Relaxed structures from a DFT study of an O vacancy in amorphous In-Ga-Zn oxide (In:Ga:Zn = 5:1:6)

They can include metastable forms and reference structures, such as a clean host or a free molecule. Learned potentials proposed many of the starting structures, and made any amorphous part.

A periodic cell (Ga6In30O89Zn36, charge +2), relaxed in r2SCAN:
161
Lattice="12.7285 0 0 0 12.7285 0 0 0 12.7285" pbc="T T T"
O 4.329 3.06 0.075
Ga 12.498 7.412 0.068
O 7.363 12.614 0.139
O 8.328 3.055 0.181
O 5.334 7.173 0.174
In 4.806 5.074 0.287
O 8.132 6.101 0.29
In 6.927 10.578 0.415
Zn 11.349 4.45 0.632
O 11.58 2.53 0.722
O 0.081 5.698 0.742
Zn 3.942 1.286 0.922
O 2.868 5.887 0.931
O 3.395 9.055 0.961
Zn 9.691 6.945 1.062
O 0.079 8.888 1.188
O 8.999 10.237 1.233
O 2.037 1.36 1.393
Zn 1.322 12.266 1.509
O 9.689 0.764 1.577
In 10.524 11.549 1.597
O 5.758 1.583 1.701
Zn 5.116 8.389 1.718
In 8.137 4.515 1.835
O 10.137 5.126 1.985
In 7.657 0.761 2.08
O 5.944 4.641 2.139
Zn 1.839 9.259 2.062
O 6.39 9.717 2.232
O 12.247 12.627 2.232
In 1.399 6.016 2.38
In 11.22 1.689 2.727
O 10.06 7.935 2.689
Zn 8.6 9.324 2.905
Zn 11.802 8.843 3.009
O 1.521 10.932 2.971
O 7.938 2.761 3.057
In 1.955 2.319 3.285
O 12.689 2.894 3.338
O 5.063 7.265 3.323
O 2.072 7.807 3.345
In 5.76 2.841 3.472
O 10.842 10.586 3.509
O 7.775 11.993 3.458
O 1.993 4.531 3.638
Ga 6.191 5.893 3.568
O 8.001 5.859 3.6
O 12.393 6.252 3.697
O 4.649 12.231 3.803
In 10.133 6.234 3.975
Zn 12.611 11.747 3.962
O 3.829 2.598 4.181
In 6.183 10.718 4.156
Ga 3.665 7.88 4.329
In 2.898 11.42 4.427
O 1.578 0.529 4.516
O 10.214 1.307 4.613
Zn 9.128 2.993 4.559
O 7.948 9.455 4.701
O 4.174 9.6 4.734
Zn 9.059 12.507 4.69
In 12.663 4.384 4.79
O 5.493 4.765 4.905
O 12.611 8.971 4.905
O 6.423 1.534 5.041
O 10.531 4.365 5.027
Zn 0.851 7.277 5.021
In 3.325 4.468 5.237
Zn 4.827 0.552 5.439
In 10.518 9.867 5.535
O 2.987 6.685 5.563
O 10.095 7.673 5.698
O 12.121 11.544 5.819
O 1.367 3.244 5.907
Ga 1.599 1.42 6.148
Zn 8.164 8.23 6.171
O 5.881 11.473 6.227
O 8.214 3.493 6.278
O 9.451 11.59 6.348
O 0.21 5.912 6.398
O 2.562 11.072 6.525
Ga 7.158 1.981 6.622
In 0.666 10.098 6.605
O 3.402 1.082 6.746
In 6.446 4.808 6.76
Zn 4.493 10.186 6.772
Zn 10.149 3.769 6.896
O 7.575 6.572 7.003
In 11.111 0.223 7.072
O 3.368 4.343 7.307
In 11.45 7.139 7.278
Zn 2.956 7.493 7.336
O 0.393 0.903 7.421
O 11.401 9.337 7.503
In 7.568 11.391 7.526
O 5.927 2.913 7.614
Zn 1.414 4.844 7.581
O 1.333 8.528 7.647
O 7.944 0.763 7.709
O 4.535 8.526 7.717
O 7.688 9.317 7.778
O 10.567 2.125 7.872
Zn 3.992 2.53 7.866
O 10.351 5.345 8.007
Zn 3.002 12.298 8.065
Zn 6.237 7.596 8.178
Zn 8.489 5.728 8.535
O 5.818 5.587 8.628
O 2.203 6.356 8.779
O 0.345 3.826 8.857
O 4.413 11.296 8.95
O 11.079 11.957 8.985
In 8.947 1.891 9.149
Ga 11.224 10.132 9.183
In 0.612 1.852 9.292
In 3.887 5.251 9.277
O 2.374 0.752 9.447
O 8.221 3.808 9.427
O 11.89 7.011 9.414
Zn 6.2 3.481 9.643
Zn 4.533 9.414 9.606
O 4.212 3.183 9.672
In 11.606 4.924 9.695
In 1.181 8.078 9.7
O 7.33 11.508 9.735
Zn 7.767 9.554 9.831
O 6.118 8.315 9.982
O 9.807 9.405 10.092
O 12.72 9.756 10.245
O 8.572 6.543 10.287
Zn 10.249 7.528 10.408
In 5.32 12.376 10.494
O 6.602 1.433 10.565
O 2.983 9.021 10.711
Zn 11.255 12.54 10.848
O 9.667 1.033 10.928
O 0.135 0.869 11.118
Zn 8.058 12.673 11.081
Zn 3.287 2.525 11.191
Zn 2.005 12.686 11.162
O 3.6 5.657 11.259
O 10.65 4.49 11.443
In 8.53 4.662 11.408
O 1.524 3.3 11.546
O 6.375 4.416 11.522
O 1.142 7.145 11.607
In 6.966 7.307 11.609
O 3.82 0.6 11.778
O 7.848 9.177 11.88
O 5.231 10.789 11.882
Zn 1.757 5.105 12.1
Zn 0.104 10.289 12.098
In 3.265 7.531 12.182
Zn 9.767 9.606 12.165
O 10.751 7.746 12.326
Zn 3.418 10.427 12.26
O 11.097 11.174 12.295
In 6.324 2.384 12.418
O 1.687 11.335 12.535
Zn 9.916 1.92 12.65
Zn 0.562 2.111 12.679

A periodic cell (Ga6In30O89Zn36, charge +2), relaxed in HSE06:
161
Lattice="12.7285 0 0 0 12.7285 0 0 0 12.7285" pbc="T T T"
O 4.339 3.069 0.077
Ga 12.501 7.405 0.07
O 8.322 3.065 0.18
O 5.338 7.164 0.157
O 7.397 12.599 0.159
In 4.811 5.075 0.276
O 8.118 6.099 0.284
In 6.934 10.586 0.419
Zn 11.339 4.453 0.626
O 11.568 2.53 0.712
O 0.079 5.699 0.749
Zn 3.931 1.299 0.915
O 2.871 5.876 0.928
O 3.387 9.032 0.95
Zn 9.683 6.935 1.063
O 0.078 8.873 1.195
O 9.009 10.228 1.253
O 2.029 1.367 1.408
Zn 1.318 12.274 1.516
O 9.691 0.758 1.572
In 10.512 11.547 1.607
O 5.766 1.576 1.692
Zn 5.114 8.38 1.709
In 8.123 4.517 1.832
O 10.117 5.122 1.976
In 7.663 0.76 2.086
O 5.94 4.641 2.136
Zn 1.84 9.262 2.059
O 6.357 9.741 2.207
O 12.233 12.607 2.242
In 1.398 6.02 2.368
In 11.232 1.68 2.706
O 10.048 7.918 2.7
Zn 8.611 9.32 2.927
O 7.912 2.765 3.045
Zn 11.792 8.814 3.017
O 1.536 10.937 2.976
In 1.939 2.332 3.289
O 12.683 2.895 3.326
O 5.061 7.262 3.32
O 2.072 7.797 3.325
In 5.747 2.829 3.458
O 10.837 10.568 3.532
O 7.767 12.017 3.478
Ga 6.185 5.887 3.565
O 7.994 5.85 3.593
O 1.95 4.564 3.659
O 12.378 6.266 3.688
O 4.662 12.221 3.829
In 10.122 6.227 3.969
Zn 12.614 11.72 3.964
O 3.808 2.677 4.115
In 6.183 10.71 4.136
Ga 3.66 7.881 4.313
In 2.903 11.441 4.42
O 1.593 0.542 4.513
O 10.199 1.321 4.547
Zn 9.117 2.996 4.542
O 7.864 9.427 4.679
O 4.159 9.599 4.721
Zn 9.093 12.49 4.69
In 12.66 4.392 4.768
O 5.484 4.793 4.919
O 12.639 8.975 4.923
O 10.536 4.373 5.011
Zn 0.854 7.262 5.009
O 6.392 1.577 5.062
In 3.317 4.489 5.219
Zn 4.893 0.475 5.503
O 2.971 6.707 5.555
In 10.582 9.865 5.568
O 10.095 7.697 5.702
O 12.157 11.529 5.84
O 1.35 3.243 5.89
Ga 1.61 1.426 6.143
Zn 8.157 8.251 6.177
O 5.893 11.465 6.236
O 8.218 3.507 6.27
O 0.189 5.922 6.398
O 9.482 11.58 6.354
O 2.574 11.086 6.504
Ga 7.163 2.009 6.625
In 0.706 10.083 6.609
O 3.414 1.089 6.739
Zn 4.487 10.165 6.735
In 6.441 4.829 6.756
Zn 10.155 3.76 6.874
O 7.579 6.574 7.021
In 11.151 0.185 7.109
O 3.35 4.356 7.28
In 11.421 7.115 7.278
Zn 2.968 7.489 7.341
O 0.405 0.918 7.422
O 11.441 9.308 7.517
In 7.577 11.403 7.532
O 5.943 2.944 7.621
Zn 1.395 4.838 7.576
O 7.931 0.776 7.708
O 4.552 8.528 7.712
O 1.413 8.597 7.711
O 10.561 2.092 7.832
Zn 4.005 2.56 7.832
O 7.713 9.346 7.777
O 10.348 5.325 8.006
Zn 3.018 12.307 8.063
Zn 6.239 7.591 8.194
Zn 8.489 5.709 8.545
O 5.786 5.6 8.606
O 2.201 6.348 8.775
O 0.326 3.815 8.865
O 4.404 11.309 8.982
O 11.115 11.921 8.995
In 8.972 1.893 9.124
Ga 11.246 10.098 9.198
In 0.633 1.855 9.29
In 3.876 5.246 9.272
O 2.364 0.748 9.447
O 8.224 3.784 9.441
O 11.878 6.993 9.403
Zn 4.53 9.413 9.59
O 4.199 3.193 9.652
Zn 6.193 3.461 9.651
In 11.596 4.92 9.69
In 1.189 8.066 9.713
O 7.329 11.524 9.727
Zn 7.777 9.573 9.83
O 6.138 8.33 9.989
O 9.817 9.395 10.098
O 8.563 6.534 10.294
O 12.718 9.717 10.277
Zn 10.247 7.518 10.424
In 5.301 12.375 10.516
O 6.555 1.42 10.605
O 3.001 8.997 10.72
O 9.658 1.038 10.904
Zn 11.249 12.539 10.851
O 0.128 0.879 11.101
Zn 8.033 12.698 11.081
Zn 3.302 2.529 11.186
Zn 1.996 12.691 11.166
O 3.607 5.656 11.253
O 10.636 4.508 11.428
In 8.518 4.663 11.41
O 1.534 3.299 11.545
O 6.375 4.398 11.52
O 1.143 7.138 11.61
In 6.976 7.33 11.614
O 3.801 0.608 11.78
O 7.853 9.191 11.892
O 5.232 10.82 11.913
Zn 1.77 5.101 12.1
Zn 0.103 10.291 12.116
In 3.268 7.515 12.181
Zn 9.773 9.607 12.173
O 10.754 7.738 12.339
Zn 3.42 10.405 12.259
O 11.096 11.178 12.312
In 6.323 2.396 12.435
O 1.688 11.335 12.542
Zn 9.897 1.914 12.646
Zn 0.551 2.122 12.662

A periodic cell (Ga6In30O89Zn36, charge +2), relaxed in r2SCAN:
161
Lattice="12.7285 0 0 0 12.7285 0 0 0 12.7285" pbc="T T T"
O 8.34 3.004 0.185
O 7.404 12.682 0.207
O 8.041 6.011 0.345
O 5.164 7.063 0.299
O 0.189 5.408 0.382
Zn 11.306 4.381 0.494
Ga 12.687 7.338 0.501
In 7.03 10.586 0.521
In 4.673 4.952 0.557
O 11.777 2.464 0.659
Zn 4.107 0.863 1.089
Zn 9.669 6.838 1.161
O 3.49 9.218 1.205
O 2.225 1.014 1.296
O 9.081 10.355 1.347
O 2.815 4.112 1.356
O 1.766 7.14 1.472
O 12.634 9.021 1.486
Zn 1.417 11.928 1.515
O 9.831 0.814 1.617
In 10.7 11.594 1.64
O 5.744 1.621 1.741
In 8.133 4.405 1.879
O 10.151 5 1.921
Zn 5.151 8.396 1.857
In 7.791 0.802 2.157
O 5.951 4.55 2.222
O 12.433 12.679 2.221
In 1.262 5.302 2.313
O 6.549 9.658 2.349
Zn 1.83 8.943 2.363
In 11.512 1.817 2.68
O 9.957 7.907 2.782
Zn 8.572 9.298 2.948
In 2.07 2.135 3.058
O 7.947 2.698 3.147
O 0.324 3.309 3.077
Zn 11.644 8.932 3.134
O 1.561 10.847 3.114
O 5.054 7.121 3.341
In 5.751 2.805 3.596
O 8.039 5.798 3.581
O 12.272 6.208 3.585
O 7.872 12.113 3.599
Ga 6.232 5.79 3.671
O 10.805 10.837 3.677
O 4.623 12.04 3.904
O 3.708 2.773 4.057
In 10.121 6.191 4.065
Zn 0.07 11.914 4.102
O 1.959 5.547 4.249
O 2.394 8.493 4.318
In 6.414 10.768 4.326
In 3.133 10.723 4.446
O 1.343 0.762 4.498
O 10.528 1.337 4.466
Zn 9.532 12.369 4.51
Zn 9.259 2.851 4.594
Ga 4.064 7.797 4.733
Zn 0.843 7.25 4.804
In 12.71 4.481 4.919
O 8.203 9.497 4.875
O 5.559 4.619 4.962
O 12.393 8.874 4.986
O 4.822 9.457 5.05
O 10.63 4.309 5.077
O 6.2 1.568 5.193
In 3.318 4.455 5.272
Zn 4.8 0.33 5.565
In 10.442 9.815 5.644
O 10.003 7.531 5.843
O 1.407 3.341 5.98
O 12.276 11.544 5.956
O 4.045 6.57 6.089
Ga 1.573 1.489 6.161
O 8.399 3.329 6.247
Zn 8.146 8.157 6.353
O 6.031 11.545 6.368
O 9.584 11.696 6.368
O 0.267 6.007 6.473
O 2.684 10.961 6.533
In 0.735 9.971 6.561
Ga 7.108 2.131 6.654
O 3.362 1.081 6.801
Zn 10.166 3.693 6.967
In 5.656 5.176 7.022
Zn 4.763 10.207 7.013
In 11.215 0.204 7.218
O 7.316 6.543 7.209
O 3.452 4.379 7.384
In 11.443 7.108 7.354
Zn 3.083 7.479 7.536
O 0.476 0.978 7.553
O 11.43 9.276 7.557
In 7.783 11.467 7.581
O 5.925 3.128 7.675
Zn 1.457 4.914 7.657
O 1.446 8.488 7.715
O 7.818 0.836 7.756
Zn 4.036 2.553 7.838
O 7.885 9.386 7.883
O 10.588 2.093 8.05
O 4.599 8.595 8.003
O 10.323 5.31 8.071
Zn 3.041 12.244 8.059
Zn 6.222 7.599 8.471
Zn 8.424 5.629 8.57
O 0.46 3.866 8.987
O 2.227 6.36 8.984
O 4.513 11.312 9
O 10.832 11.878 9.027
O 5.58 5.635 9.109
In 8.848 1.882 9.223
Ga 11.266 10.106 9.205
In 0.664 1.865 9.459
O 8.09 3.832 9.541
O 11.939 6.997 9.508
O 2.353 0.441 9.656
O 4.101 3.069 9.74
Zn 6.108 3.462 9.713
In 11.602 4.892 9.715
In 3.679 5.136 9.749
In 1.207 8.171 9.768
Zn 4.612 9.45 9.816
Zn 7.993 9.49 9.927
O 7.518 11.435 9.851
O 0.252 10.175 10.033
O 6.264 8.437 10.179
O 10 9.299 10.274
O 6.862 1.397 10.428
O 8.557 6.511 10.374
In 5.576 12.307 10.465
Zn 10.318 7.395 10.634
Zn 1.272 11.827 10.602
Zn 3.247 1.792 10.903
O 3.102 8.95 10.855
Zn 11.092 12.354 10.905
O 12.727 0.612 11.031
O 9.721 1.045 10.992
Zn 8.242 12.588 11.182
O 1.62 2.737 11.399
O 10.566 4.327 11.381
In 8.463 4.629 11.466
O 3.196 5.591 11.746
O 5.971 4.058 11.832
In 6.916 7.328 11.795
O 0.881 8.077 11.825
O 4.588 0.923 11.941
O 5.315 10.846 11.992
O 7.964 9.104 12.087
Zn 0.179 9.935 12.272
In 6.417 2.063 12.395
Zn 1.768 4.375 12.352
Zn 9.897 9.462 12.401
Zn 3.496 10.431 12.37
O 11.229 11.02 12.367
In 3.014 7.612 12.497
O 1.719 11.219 12.453
Zn 0.631 1.598 12.634
O 10.86 7.586 12.557
Zn 10.01 1.934 12.682

A periodic cell (Ga6In30O89Zn36, charge +2), relaxed in HSE06:
161
Lattice="12.7285 0 0 0 12.7285 0 0 0 12.7285" pbc="T T T"
O 8.336 3.018 0.164
O 7.405 12.672 0.225
O 8.046 6.005 0.328
O 5.184 7.067 0.287
O 0.205 5.403 0.402
Zn 11.32 4.383 0.486
In 4.695 4.974 0.536
Ga 12.704 7.331 0.506
In 7.036 10.588 0.532
O 11.756 2.46 0.655
Zn 4.097 0.909 1.071
Zn 9.68 6.825 1.167
O 3.497 9.2 1.199
O 2.222 1.024 1.336
O 2.861 4.177 1.316
O 9.089 10.357 1.361
O 1.778 7.133 1.463
O 12.647 9.003 1.497
Zn 1.416 11.93 1.531
O 9.821 0.802 1.603
In 10.694 11.597 1.646
O 5.75 1.634 1.726
In 8.133 4.405 1.865
O 10.142 4.988 1.903
Zn 5.161 8.392 1.856
In 7.789 0.801 2.156
O 5.96 4.556 2.209
O 12.424 12.675 2.232
In 1.307 5.292 2.301
O 6.548 9.671 2.349
Zn 1.843 8.938 2.362
In 11.503 1.809 2.658
O 9.952 7.896 2.793
Zn 8.576 9.3 2.959
In 2.034 2.068 3.128
O 7.932 2.699 3.122
O 0.335 3.283 3.067
Zn 11.636 8.925 3.136
O 1.574 10.848 3.131
O 5.085 7.13 3.351
In 5.741 2.811 3.573
O 8.047 5.782 3.575
O 12.27 6.198 3.583
O 7.853 12.137 3.613
Ga 6.241 5.781 3.659
O 10.811 10.84 3.687
O 4.617 12.017 3.927
O 3.694 2.79 4.007
In 10.121 6.192 4.071
Zn 0.054 11.887 4.115
O 1.953 5.529 4.24
O 2.403 8.479 4.312
In 6.413 10.769 4.326
O 10.506 1.351 4.415
In 3.131 10.712 4.463
Zn 9.524 12.373 4.519
O 1.33 0.725 4.552
Zn 9.249 2.865 4.569
Ga 4.074 7.795 4.728
Zn 0.835 7.244 4.796
In 12.706 4.481 4.891
O 5.541 4.625 4.945
O 8.207 9.512 4.879
O 12.397 8.883 4.995
O 10.636 4.314 5.067
O 4.821 9.455 5.05
O 6.162 1.607 5.196
In 3.313 4.441 5.247
Zn 4.812 0.321 5.571
In 10.453 9.828 5.661
O 10.006 7.535 5.845
O 1.387 3.325 5.95
O 12.268 11.531 5.99
O 4.045 6.578 6.086
Ga 1.559 1.484 6.197
O 8.4 3.317 6.228
Zn 8.15 8.169 6.366
O 6.037 11.536 6.369
O 9.586 11.704 6.38
O 0.252 6.001 6.461
O 2.674 10.95 6.536
Ga 7.097 2.147 6.648
In 0.731 9.963 6.573
O 3.354 1.084 6.814
Zn 10.161 3.675 6.955
In 5.636 5.193 6.997
Zn 4.77 10.193 7.009
O 7.302 6.542 7.217
In 11.214 0.183 7.258
O 3.436 4.377 7.339
In 11.439 7.1 7.345
Zn 3.082 7.486 7.538
O 0.453 0.995 7.579
Zn 1.44 4.897 7.638
O 11.425 9.259 7.564
In 7.778 11.478 7.58
O 5.932 3.164 7.668
O 1.451 8.506 7.737
O 7.777 0.844 7.758
Zn 4.051 2.573 7.82
O 7.899 9.412 7.878
O 10.54 2.061 8.037
O 4.603 8.594 8.014
O 10.325 5.297 8.06
Zn 3.061 12.243 8.068
Zn 6.208 7.58 8.491
Zn 8.43 5.623 8.565
O 0.449 3.848 8.986
O 2.211 6.353 8.966
O 4.521 11.32 9.025
O 10.853 11.853 9.042
O 5.546 5.631 9.085
In 8.816 1.872 9.223
Ga 11.274 10.083 9.217
In 0.678 1.863 9.479
O 11.932 6.983 9.493
O 8.09 3.823 9.558
O 2.345 0.441 9.659
O 4.087 3.098 9.719
Zn 6.095 3.535 9.709
In 11.604 4.891 9.689
In 3.656 5.149 9.733
In 1.207 8.165 9.773
Zn 4.62 9.446 9.822
Zn 7.999 9.5 9.917
O 7.521 11.442 9.85
O 0.253 10.162 10.048
O 6.283 8.432 10.188
O 10.004 9.291 10.284
O 6.866 1.372 10.449
O 8.56 6.504 10.372
In 5.587 12.298 10.483
Zn 10.327 7.391 10.646
Zn 1.272 11.829 10.625
Zn 3.258 1.806 10.88
O 3.11 8.939 10.863
Zn 11.102 12.357 10.91
O 0.004 0.622 11.038
O 9.718 1.038 10.977
Zn 8.232 12.595 11.196
O 1.63 2.746 11.406
O 10.586 4.361 11.365
In 8.496 4.636 11.461
O 3.211 5.621 11.715
O 5.956 4.05 11.827
In 6.938 7.341 11.803
O 0.886 8.063 11.82
O 4.59 0.94 11.931
O 5.322 10.862 12.012
O 7.965 9.113 12.107
Zn 1.799 4.398 12.34
Zn 0.185 9.928 12.281
In 6.418 2.073 12.386
Zn 9.901 9.465 12.41
Zn 3.502 10.414 12.374
O 11.232 11.023 12.384
In 3.019 7.609 12.497
O 1.724 11.217 12.469
Zn 0.627 1.625 12.636
O 10.872 7.583 12.569
Zn 9.989 1.923 12.675

A periodic cell (Ga6In30O89Zn36, charge +2), relaxed in r2SCAN:
161
Lattice="12.7285 0 0 0 12.7285 0 0 0 12.7285" pbc="T T T"
O 4.324 3.058 0.081
Ga 12.497 7.388 0.08
O 7.372 12.61 0.137
O 8.323 3.047 0.19
O 5.323 7.168 0.158
In 4.808 5.07 0.282
O 8.132 6.099 0.302
In 6.926 10.577 0.408
O 11.57 2.498 0.728
Zn 11.348 4.424 0.659
O 0.099 5.653 0.728
Zn 3.935 1.287 0.93
O 2.873 5.892 0.94
O 3.374 9.044 0.942
Zn 9.68 6.956 1.09
O 9.012 10.208 1.227
O 2.024 1.342 1.384
O 0.094 8.691 1.357
Zn 1.334 12.244 1.524
O 9.693 0.726 1.587
In 10.542 11.509 1.573
O 5.756 1.57 1.698
Zn 5.102 8.384 1.7
In 8.135 4.495 1.844
O 10.132 5.13 1.997
In 7.653 0.739 2.099
O 5.942 4.631 2.136
Zn 1.842 9.25 2.069
O 6.322 9.752 2.198
O 12.248 12.563 2.231
In 1.401 6.065 2.374
In 11.237 1.638 2.738
O 10.038 7.926 2.741
Zn 8.671 9.39 2.962
O 1.514 10.915 2.984
O 7.942 2.737 3.064
Zn 11.916 8.409 3.102
In 1.93 2.328 3.269
O 12.671 2.911 3.304
O 5.059 7.265 3.313
O 2.088 7.82 3.394
In 5.748 2.829 3.467
O 7.73 11.99 3.478
O 7.975 5.825 3.612
Ga 6.169 5.881 3.565
O 10.567 10.793 3.64
O 1.919 4.586 3.673
O 12.366 6.362 3.683
O 4.63 12.235 3.813
In 10.052 6.198 4.012
Zn 12.564 11.638 3.95
O 3.793 2.668 4.109
In 6.156 10.704 4.138
Ga 3.691 7.889 4.349
In 2.878 11.44 4.441
O 1.579 0.545 4.501
Zn 9.266 12.27 4.526
O 10.25 1.241 4.625
Zn 9.143 2.901 4.571
O 7.854 9.405 4.688
In 12.658 4.405 4.761
O 4.177 9.61 4.754
O 5.481 4.768 4.912
O 12.588 8.977 4.903
O 10.535 4.339 5.015
O 6.369 1.567 5.055
Zn 0.92 7.285 5.097
In 3.313 4.474 5.228
Zn 4.866 0.477 5.492
O 3.012 6.685 5.581
In 10.551 9.81 5.558
O 10.077 7.641 5.716
O 12.151 11.521 5.826
O 1.346 3.244 5.905
Ga 1.595 1.421 6.136
Zn 8.134 8.225 6.17
O 5.879 11.479 6.239
O 8.228 3.474 6.268
O 0.207 5.892 6.381
O 9.469 11.538 6.352
O 2.563 11.065 6.54
Ga 7.166 1.968 6.613
In 0.677 10.096 6.641
O 3.401 1.078 6.735
In 6.446 4.794 6.758
Zn 4.501 10.189 6.786
Zn 10.156 3.757 6.889
In 11.082 0.226 7.013
O 7.582 6.552 7.009
O 3.367 4.324 7.3
In 11.448 7.104 7.287
O 0.38 0.884 7.396
Zn 2.99 7.472 7.361
O 11.405 9.298 7.5
In 7.601 11.385 7.496
O 5.946 2.904 7.628
Zn 1.408 4.801 7.567
O 1.31 8.452 7.583
O 7.962 0.757 7.698
O 4.544 8.527 7.728
O 7.684 9.309 7.78
O 10.584 2.122 7.874
Zn 4.005 2.519 7.855
O 10.358 5.323 8.014
Zn 2.994 12.305 8.065
Zn 6.239 7.578 8.187
Zn 8.492 5.712 8.541
O 5.803 5.583 8.621
O 2.198 6.329 8.772
O 0.346 3.81 8.867
O 4.399 11.294 8.95
O 11.039 11.964 8.954
In 8.952 1.889 9.138
Ga 11.184 10.14 9.14
In 0.581 1.823 9.263
In 3.881 5.226 9.279
O 2.368 0.767 9.436
O 8.227 3.804 9.435
O 11.892 6.99 9.421
Zn 6.206 3.462 9.649
Zn 4.544 9.416 9.617
O 4.218 3.165 9.669
In 11.607 4.901 9.712
In 1.175 8.045 9.672
O 7.335 11.507 9.718
Zn 7.761 9.553 9.824
O 6.12 8.304 9.987
O 9.812 9.389 10.086
O 0.018 9.78 10.111
O 8.576 6.532 10.293
Zn 10.254 7.512 10.415
In 5.325 12.375 10.477
O 6.601 1.43 10.565
O 2.971 9.008 10.689
Zn 11.216 12.558 10.809
O 9.653 1.041 10.93
O 0.127 0.839 11.102
Zn 8.049 12.668 11.072
Zn 3.286 2.535 11.192
Zn 2.035 12.724 11.164
O 3.577 5.634 11.261
In 8.53 4.654 11.42
O 6.374 4.403 11.524
O 10.649 4.48 11.46
O 1.52 3.282 11.558
O 1.127 7.16 11.602
In 6.973 7.305 11.616
O 3.836 0.604 11.778
O 7.851 9.181 11.87
Zn 0.147 10.454 11.87
O 5.235 10.776 11.85
Zn 1.746 5.083 12.129
In 3.249 7.519 12.166
Zn 9.772 9.583 12.159
Zn 3.429 10.41 12.246
O 10.75 7.736 12.339
O 11.113 11.154 12.258
In 6.32 2.37 12.425
O 1.703 11.34 12.524
Zn 9.897 1.896 12.671
Zn 0.543 2.092 12.666

A periodic cell (Ga6In30O89Zn36, charge +2), relaxed in HSE06:
161
Lattice="12.7285 0 0 0 12.7285 0 0 0 12.7285" pbc="T T T"
O 4.337 3.068 0.082
O 5.329 7.161 0.143
Ga 12.504 7.377 0.082
O 8.319 3.061 0.184
O 7.406 12.589 0.157
In 4.813 5.073 0.27
O 8.12 6.1 0.296
In 6.928 10.581 0.419
O 11.563 2.503 0.717
Zn 11.339 4.431 0.651
O 0.103 5.652 0.738
Zn 3.927 1.298 0.921
O 2.879 5.878 0.932
O 3.36 9.018 0.928
Zn 9.675 6.947 1.093
O 0.096 8.685 1.349
O 9.021 10.197 1.25
O 2.021 1.345 1.404
Zn 1.327 12.249 1.531
O 9.695 0.731 1.575
In 10.52 11.52 1.578
O 5.766 1.566 1.687
Zn 5.093 8.379 1.694
In 8.124 4.501 1.838
O 10.115 5.127 1.99
In 7.661 0.741 2.099
O 5.94 4.633 2.132
Zn 1.841 9.25 2.068
O 6.26 9.792 2.178
O 12.231 12.545 2.239
In 1.413 6.052 2.364
In 11.25 1.636 2.715
O 10.047 7.906 2.753
O 7.918 2.745 3.046
Zn 8.729 9.398 3.002
O 1.522 10.917 2.992
Zn 11.93 8.371 3.103
In 1.924 2.327 3.282
O 12.676 2.906 3.296
O 5.058 7.261 3.309
In 5.741 2.822 3.449
O 2.09 7.803 3.371
O 7.729 12.016 3.492
O 7.97 5.821 3.603
Ga 6.165 5.878 3.561
O 1.901 4.603 3.689
O 12.368 6.354 3.676
O 10.559 10.774 3.661
O 4.634 12.227 3.835
In 10.042 6.192 4.01
Zn 12.558 11.614 3.95
O 3.787 2.722 4.063
In 6.162 10.707 4.118
Ga 3.686 7.888 4.334
In 2.881 11.45 4.437
O 1.596 0.552 4.506
Zn 9.278 12.276 4.54
O 10.233 1.262 4.553
Zn 9.129 2.907 4.55
In 12.656 4.401 4.748
O 7.81 9.391 4.669
O 4.162 9.606 4.742
O 5.472 4.795 4.922
O 12.611 8.971 4.913
O 10.541 4.349 5.001
O 6.344 1.605 5.068
Zn 0.924 7.261 5.082
In 3.31 4.487 5.217
Zn 4.899 0.448 5.517
O 2.996 6.702 5.573
In 10.591 9.818 5.587
O 10.078 7.66 5.718
O 12.174 11.505 5.842
O 1.333 3.237 5.889
Ga 1.599 1.421 6.139
Zn 8.132 8.246 6.177
O 5.893 11.468 6.24
O 8.227 3.485 6.256
O 0.186 5.896 6.383
O 9.491 11.545 6.37
O 2.566 11.072 6.522
Ga 7.163 1.993 6.614
In 0.706 10.077 6.632
O 3.406 1.084 6.734
Zn 4.501 10.168 6.745
In 6.441 4.815 6.752
Zn 10.154 3.748 6.87
O 7.582 6.556 7.023
In 11.117 0.185 7.062
O 3.346 4.334 7.278
In 11.425 7.088 7.283
O 0.385 0.898 7.405
Zn 2.995 7.471 7.363
O 11.43 9.277 7.511
In 7.602 11.399 7.503
O 5.955 2.937 7.627
Zn 1.39 4.8 7.567
O 1.36 8.499 7.638
O 7.93 0.773 7.707
O 4.553 8.53 7.724
O 10.565 2.088 7.836
Zn 4.015 2.545 7.828
O 7.705 9.338 7.778
O 10.352 5.307 8.01
Zn 3.014 12.308 8.062
Zn 6.238 7.579 8.201
Zn 8.492 5.7 8.549
O 5.772 5.599 8.596
O 2.199 6.322 8.771
O 0.324 3.798 8.872
O 4.395 11.307 8.981
O 11.078 11.925 8.97
In 8.966 1.891 9.117
Ga 11.207 10.104 9.159
In 0.607 1.827 9.268
In 3.873 5.223 9.273
O 2.361 0.759 9.436
O 8.227 3.785 9.445
O 11.88 6.971 9.408
Zn 4.541 9.416 9.603
O 4.21 3.177 9.652
Zn 6.2 3.447 9.654
In 11.593 4.896 9.701
In 1.18 8.031 9.683
O 7.335 11.523 9.713
Zn 7.771 9.573 9.825
O 6.139 8.321 9.992
O 9.82 9.377 10.095
O 0.012 9.737 10.157
O 8.566 6.527 10.299
Zn 10.253 7.502 10.432
In 5.312 12.372 10.501
O 6.561 1.419 10.605
O 2.985 8.984 10.694
Zn 11.214 12.558 10.814
O 9.646 1.046 10.906
O 0.122 0.851 11.089
Zn 8.03 12.689 11.077
Zn 3.304 2.537 11.188
Zn 2.026 12.722 11.167
O 3.589 5.635 11.253
O 10.636 4.499 11.443
In 8.519 4.66 11.419
O 6.376 4.392 11.522
O 1.533 3.28 11.553
O 1.129 7.144 11.602
In 6.981 7.33 11.621
O 3.819 0.611 11.778
O 7.854 9.195 11.886
Zn 0.138 10.437 11.907
O 5.234 10.803 11.88
Zn 1.76 5.078 12.123
In 3.252 7.503 12.162
Zn 9.777 9.583 12.17
Zn 3.429 10.389 12.247
O 11.108 11.16 12.274
In 6.321 2.387 12.439
O 10.757 7.727 12.351
O 1.7 11.338 12.529
Zn 9.884 1.899 12.662
Zn 0.537 2.105 12.653
